Relaxed structures from a DFT study of SF6 adsorbed on amorphous HfO2 with 6.7 OH per nm²

They can include metastable forms and reference structures, such as a clean host or a free molecule. Learned potentials proposed many of the starting structures, and made any amorphous part.

A slab (F6H14Hf28O63S), relaxed in r2SCAN+rVV10 with the first 49 atoms held:
112
Lattice="11.0452 0 0 -0.3012 10.8186 0 0 0 34" pbc="T T F"
H 3.936 6.808 5
O 4.146 7.473 5.655
H 0.503 1.544 6.021
H 2.618 3.776 6.006
O 1.034 0.885 6.479
O 1.971 3.436 6.627
H 6.892 8.544 6.691
O 1.544 9.102 6.869
O 9.528 8.735 7.066
Hf 3.057 7.979 7.209
H 4.377 10.627 7.22
O 2.018 6.307 7.3
O 4.565 9.685 7.311
O 6.901 8.257 7.61
Hf -0.088 9.996 7.559
O 10.165 4.413 7.75
Hf 2.333 1.742 7.914
O 4.261 1.958 7.916
Hf 1.026 4.792 7.981
H 6.879 6.044 7.958
O 9.872 0.572 8.287
O 6.962 5.309 8.578
O 7.571 2.533 8.751
Hf 8.725 8.243 8.782
O 1.72 0.124 8.932
Hf 5.617 9.168 9.042
O 1.548 3.061 9.13
Hf 8.717 4.309 9.109
O 3.958 7.954 9.117
Hf 5.618 2.347 9.356
O 9.403 6.454 9.389
O 10.53 9.066 9.431
O 5.564 0.263 9.567
Hf 8.797 1.012 9.78
O 7.66 9.826 9.836
O 0.983 5.385 9.872
O 5.046 4.194 9.951
O 6.887 7.56 9.973
O 9.74 2.813 10.215
Hf 6.206 5.764 10.69
O 1.466 8.172 10.661
Hf 0.733 10.249 10.7
Hf -0.152 6.857 10.828
Hf 0.517 3.438 10.92
O 7.726 4.499 10.956
O 4.279 2.079 11.061
O 6.846 1.814 11.203
Hf 3.387 7.977 11.179
O 5.192 9.052 11.168
O 9.952 0.165 11.266
O 0.977 1.476 11.338
O 4.172 6.112 11.328
O 2.796 10.176 11.547
Hf 5.155 0.3 11.635
O 10.299 5.037 11.593
Hf 7.383 8.7 11.745
Hf 4.025 4.005 11.764
O 9.405 8.088 11.792
O 2.089 3.866 12.163
O 6.726 6.889 12.465
O 6.691 10.461 12.494
Hf 7.48 3.124 12.611
O 5.77 4.235 12.611
O 0.449 9.901 12.727
O 0.391 6.867 12.919
Hf 10.787 1.062 12.991
O -0.071 3.155 13.228
O 3.017 8.107 13.241
O 8.861 1.729 13.274
O 4.424 0.158 13.528
Hf 10.226 5.152 13.578
O 8.275 4.715 13.771
Hf 10.157 8.591 13.754
O 7.942 8.761 13.835
Hf 2.246 10.083 13.758
H 5.803 4.857 13.926
O 3.204 5.195 14.015
O 1.573 1.223 14.067
O 6.566 1.863 14.104
Hf 7.913 0.127 14.151
Hf 1.864 3.327 14.166
O 3.902 2.855 14.316
Hf 7.417 6.695 14.37
Hf 1.932 6.798 14.377
O 9.631 10.514 14.393
O 9.458 6.835 14.624
O 0.747 5.047 14.824
O 5.889 5.3 14.845
O 0.993 8.616 14.861
Hf 4.93 1.315 15.091
O 3.11 10.67 15.708
O 6.213 10.658 15.685
Hf 4.195 4.665 15.803
O 6.625 7.647 15.946
H 6.118 9.722 15.951
F 9.073 3.619 16.184
O 2.968 6.453 16.168
F 10.706 2.106 16.266
O 2.357 3.591 16.254
H 6.041 7.141 16.531
H 2.507 10.716 16.455
O 5.061 2.796 16.616
H 1.689 4.17 16.639
F 8.595 1.5 16.675
H 3.176 6.917 16.983
S 9.585 2.593 17.259
H 5.458 2.804 17.488
O 4.92 5.524 17.491
F 10.56 3.68 17.843
H 5.666 5.193 17.994
F 8.453 3.071 18.247
F 10.083 1.56 18.329

A slab (F6H14Hf28O63S), relaxed in r2SCAN+rVV10 with the first 49 atoms held:
112
Lattice="11.0452 0 0 -0.3012 10.8186 0 0 0 34" pbc="T T F"
H 3.936 6.808 5
O 4.146 7.473 5.655
H 0.503 1.544 6.021
H 2.618 3.776 6.006
O 1.034 0.885 6.479
O 1.971 3.436 6.627
H 6.892 8.544 6.691
O 1.544 9.102 6.869
O 9.528 8.735 7.066
Hf 3.057 7.979 7.209
H 4.377 10.627 7.22
O 2.018 6.307 7.3
O 4.565 9.685 7.311
O 6.901 8.257 7.61
Hf -0.088 9.996 7.559
O 10.165 4.413 7.75
Hf 2.333 1.742 7.914
O 4.261 1.958 7.916
Hf 1.026 4.792 7.981
H 6.879 6.044 7.958
O 9.872 0.572 8.287
O 6.962 5.309 8.578
O 7.571 2.533 8.751
Hf 8.725 8.243 8.782
O 1.72 0.124 8.932
Hf 5.617 9.168 9.042
O 1.548 3.061 9.13
Hf 8.717 4.309 9.109
O 3.958 7.954 9.117
Hf 5.618 2.347 9.356
O 9.403 6.454 9.389
O 10.53 9.066 9.431
O 5.564 0.263 9.567
Hf 8.797 1.012 9.78
O 7.66 9.826 9.836
O 0.983 5.385 9.872
O 5.046 4.194 9.951
O 6.887 7.56 9.973
O 9.74 2.813 10.215
Hf 6.206 5.764 10.69
O 1.466 8.172 10.661
Hf 0.733 10.249 10.7
Hf -0.152 6.857 10.828
Hf 0.517 3.438 10.92
O 7.726 4.499 10.956
O 4.279 2.079 11.061
O 6.846 1.814 11.203
Hf 3.387 7.977 11.179
O 5.192 9.052 11.168
O 9.956 0.163 11.262
O 0.98 1.475 11.337
O 4.174 6.113 11.329
O 2.796 10.176 11.548
Hf 5.154 0.3 11.634
O 10.296 5.039 11.591
Hf 7.383 8.697 11.746
Hf 4.027 4.006 11.764
O 9.405 8.09 11.792
O 2.092 3.869 12.16
O 6.731 6.885 12.467
O 6.689 10.459 12.493
Hf 7.481 3.123 12.611
O 5.771 4.236 12.612
O 0.448 9.903 12.729
O 0.39 6.871 12.917
Hf 10.787 1.062 12.988
O -0.069 3.156 13.213
O 3.019 8.109 13.241
O 8.858 1.722 13.259
O 4.423 0.16 13.528
Hf 10.226 5.152 13.575
O 8.282 4.699 13.793
Hf 10.156 8.592 13.754
O 7.942 8.76 13.837
Hf 2.245 10.083 13.758
H 5.801 4.854 13.931
O 3.208 5.196 14.014
Hf 7.912 0.126 14.149
O 1.568 1.225 14.072
O 6.569 1.865 14.111
Hf 1.863 3.325 14.161
O 3.901 2.854 14.316
Hf 7.418 6.689 14.374
Hf 1.933 6.798 14.374
O 9.629 10.518 14.397
O 9.459 6.833 14.622
O 0.751 5.051 14.811
O 5.887 5.294 14.85
O 0.994 8.615 14.86
Hf 4.93 1.314 15.093
O 3.109 10.669 15.707
O 6.215 10.657 15.686
Hf 4.188 4.661 15.803
F 9.982 2.903 15.885
O 6.628 7.64 15.949
H 6.12 9.722 15.953
O 2.962 6.448 16.17
O 2.339 3.591 16.25
H 6.043 7.135 16.534
H 2.505 10.718 16.453
O 5.039 2.789 16.623
H 1.672 4.178 16.624
F 8.408 1.637 16.826
F 8.16 3.849 16.752
H 3.168 6.913 16.984
S 9.272 2.878 17.294
H 5.399 2.794 17.511
O 4.92 5.517 17.49
F 10.377 1.902 17.832
F 10.131 4.112 17.753
H 5.674 5.187 17.98
F 8.554 2.843 18.695

A slab (F6H14Hf28O63S), relaxed in r2SCAN+rVV10 with the first 49 atoms held:
112
Lattice="11.0452 0 0 -0.3012 10.8186 0 0 0 34" pbc="T T F"
H 3.936 6.808 5
O 4.146 7.473 5.655
H 0.503 1.544 6.021
H 2.618 3.776 6.006
O 1.034 0.885 6.479
O 1.971 3.436 6.627
H 6.892 8.544 6.691
O 1.544 9.102 6.869
O 9.528 8.735 7.066
Hf 3.057 7.979 7.209
H 4.377 10.627 7.22
O 2.018 6.307 7.3
O 4.565 9.685 7.311
O 6.901 8.257 7.61
Hf -0.088 9.996 7.559
O 10.165 4.413 7.75
Hf 2.333 1.742 7.914
O 4.261 1.958 7.916
Hf 1.026 4.792 7.981
H 6.879 6.044 7.958
O 9.872 0.572 8.287
O 6.962 5.309 8.578
O 7.571 2.533 8.751
Hf 8.725 8.243 8.782
O 1.72 0.124 8.932
Hf 5.617 9.168 9.042
O 1.548 3.061 9.13
Hf 8.717 4.309 9.109
O 3.958 7.954 9.117
Hf 5.618 2.347 9.356
O 9.403 6.454 9.389
O 10.53 9.066 9.431
O 5.564 0.263 9.567
Hf 8.797 1.012 9.78
O 7.66 9.826 9.836
O 0.983 5.385 9.872
O 5.046 4.194 9.951
O 6.887 7.56 9.973
O 9.74 2.813 10.215
Hf 6.206 5.764 10.69
O 1.466 8.172 10.661
Hf 0.733 10.249 10.7
Hf -0.152 6.857 10.828
Hf 0.517 3.438 10.92
O 7.726 4.499 10.956
O 4.279 2.079 11.061
O 6.846 1.814 11.203
Hf 3.387 7.977 11.179
O 5.192 9.052 11.168
O 9.957 0.164 11.263
O 0.979 1.477 11.339
O 4.173 6.113 11.328
O 2.795 10.177 11.549
Hf 5.157 0.301 11.636
O 10.297 5.038 11.594
Hf 7.384 8.696 11.745
Hf 4.026 4.005 11.766
O 9.407 8.09 11.792
O 2.09 3.869 12.162
O 6.733 6.885 12.467
O 6.692 10.457 12.488
Hf 7.481 3.125 12.608
O 5.772 4.242 12.608
O 0.448 9.903 12.729
O 0.392 6.87 12.918
Hf 10.789 1.063 12.99
O -0.071 3.155 13.226
O 3.019 8.108 13.241
O 8.859 1.725 13.26
O 4.429 0.144 13.531
Hf 10.227 5.151 13.579
O 8.283 4.697 13.798
Hf 10.157 8.594 13.754
O 7.943 8.763 13.836
Hf 2.246 10.082 13.759
H 5.803 4.862 13.923
O 3.208 5.198 14.015
Hf 7.913 0.129 14.142
O 1.573 1.224 14.07
O 6.551 1.856 14.074
Hf 1.863 3.327 14.164
O 3.901 2.856 14.307
Hf 7.422 6.692 14.376
Hf 1.933 6.799 14.374
O 9.629 10.52 14.397
O 9.462 6.835 14.622
O 0.753 5.049 14.818
O 5.889 5.302 14.843
O 0.994 8.617 14.86
Hf 4.928 1.32 15.084
O 3.113 10.676 15.709
O 6.243 10.697 15.709
Hf 4.196 4.669 15.802
O 6.643 7.638 15.958
H 6.147 9.768 15.994
F 8.317 2.334 16.246
F 10.546 2.343 16.231
O 2.967 6.455 16.168
O 2.359 3.59 16.251
H 6.057 7.133 16.542
H 2.509 10.731 16.455
O 5.065 2.802 16.607
H 1.693 4.168 16.64
F 9.422 4.219 16.671
H 3.174 6.92 16.982
S 9.438 2.764 17.27
H 5.502 2.813 17.459
O 4.923 5.53 17.488
F 9.448 1.313 17.868
H 5.66 5.195 18
F 8.321 3.183 18.304
F 10.552 3.198 18.29

A slab (F6H14Hf28O63S), relaxed in r2SCAN+rVV10 with the first 49 atoms held:
112
Lattice="11.0452 0 0 -0.3012 10.8186 0 0 0 34" pbc="T T F"
H 3.936 6.808 5
O 4.146 7.473 5.655
H 0.503 1.544 6.021
H 2.618 3.776 6.006
O 1.034 0.885 6.479
O 1.971 3.436 6.627
H 6.892 8.544 6.691
O 1.544 9.102 6.869
O 9.528 8.735 7.066
Hf 3.057 7.979 7.209
H 4.377 10.627 7.22
O 2.018 6.307 7.3
O 4.565 9.685 7.311
O 6.901 8.257 7.61
Hf -0.088 9.996 7.559
O 10.165 4.413 7.75
Hf 2.333 1.742 7.914
O 4.261 1.958 7.916
Hf 1.026 4.792 7.981
H 6.879 6.044 7.958
O 9.872 0.572 8.287
O 6.962 5.309 8.578
O 7.571 2.533 8.751
Hf 8.725 8.243 8.782
O 1.72 0.124 8.932
Hf 5.617 9.168 9.042
O 1.548 3.061 9.13
Hf 8.717 4.309 9.109
O 3.958 7.954 9.117
Hf 5.618 2.347 9.356
O 9.403 6.454 9.389
O 10.53 9.066 9.431
O 5.564 0.263 9.567
Hf 8.797 1.012 9.78
O 7.66 9.826 9.836
O 0.983 5.385 9.872
O 5.046 4.194 9.951
O 6.887 7.56 9.973
O 9.74 2.813 10.215
Hf 6.206 5.764 10.69
O 1.466 8.172 10.661
Hf 0.733 10.249 10.7
Hf -0.152 6.857 10.828
Hf 0.517 3.438 10.92
O 7.726 4.499 10.956
O 4.279 2.079 11.061
O 6.846 1.814 11.203
Hf 3.387 7.977 11.179
O 5.192 9.052 11.168
O 9.957 0.164 11.262
O 0.98 1.478 11.339
O 4.173 6.113 11.328
O 2.795 10.177 11.549
Hf 5.157 0.301 11.636
O 10.297 5.038 11.594
Hf 7.384 8.696 11.745
Hf 4.026 4.005 11.766
O 9.407 8.09 11.792
O 2.089 3.87 12.163
O 6.733 6.885 12.467
O 6.693 10.457 12.488
Hf 7.481 3.125 12.607
O 5.772 4.243 12.608
O 0.448 9.903 12.729
O 0.391 6.87 12.918
Hf 10.788 1.063 12.99
O -0.071 3.155 13.227
O 3.018 8.108 13.241
O 8.859 1.724 13.258
O 4.43 0.142 13.532
Hf 10.227 5.151 13.579
O 8.283 4.696 13.799
Hf 10.157 8.594 13.754
O 7.942 8.763 13.837
Hf 2.246 10.082 13.759
H 5.802 4.862 13.923
O 3.208 5.197 14.015
Hf 7.913 0.129 14.142
O 1.572 1.224 14.07
O 6.55 1.856 14.071
Hf 1.863 3.327 14.164
O 3.901 2.856 14.307
Hf 7.422 6.692 14.377
Hf 1.933 6.799 14.374
O 9.629 10.52 14.397
O 9.462 6.835 14.621
O 0.752 5.049 14.818
O 5.888 5.303 14.843
O 0.994 8.617 14.86
Hf 4.928 1.32 15.083
O 3.111 10.678 15.709
O 6.244 10.698 15.71
Hf 4.195 4.67 15.802
O 6.644 7.638 15.959
H 6.148 9.77 15.996
F 8.331 2.337 16.206
F 10.561 2.317 16.249
O 2.966 6.455 16.168
O 2.36 3.589 16.251
H 6.057 7.133 16.542
H 2.507 10.737 16.454
O 5.068 2.804 16.605
H 1.693 4.165 16.641
F 9.449 4.199 16.694
H 3.172 6.92 16.982
S 9.431 2.732 17.267
H 5.522 2.817 17.449
O 4.922 5.531 17.488
F 9.406 1.27 17.837
H 5.655 5.195 18.005
F 8.292 3.148 18.28
F 10.523 3.132 18.323
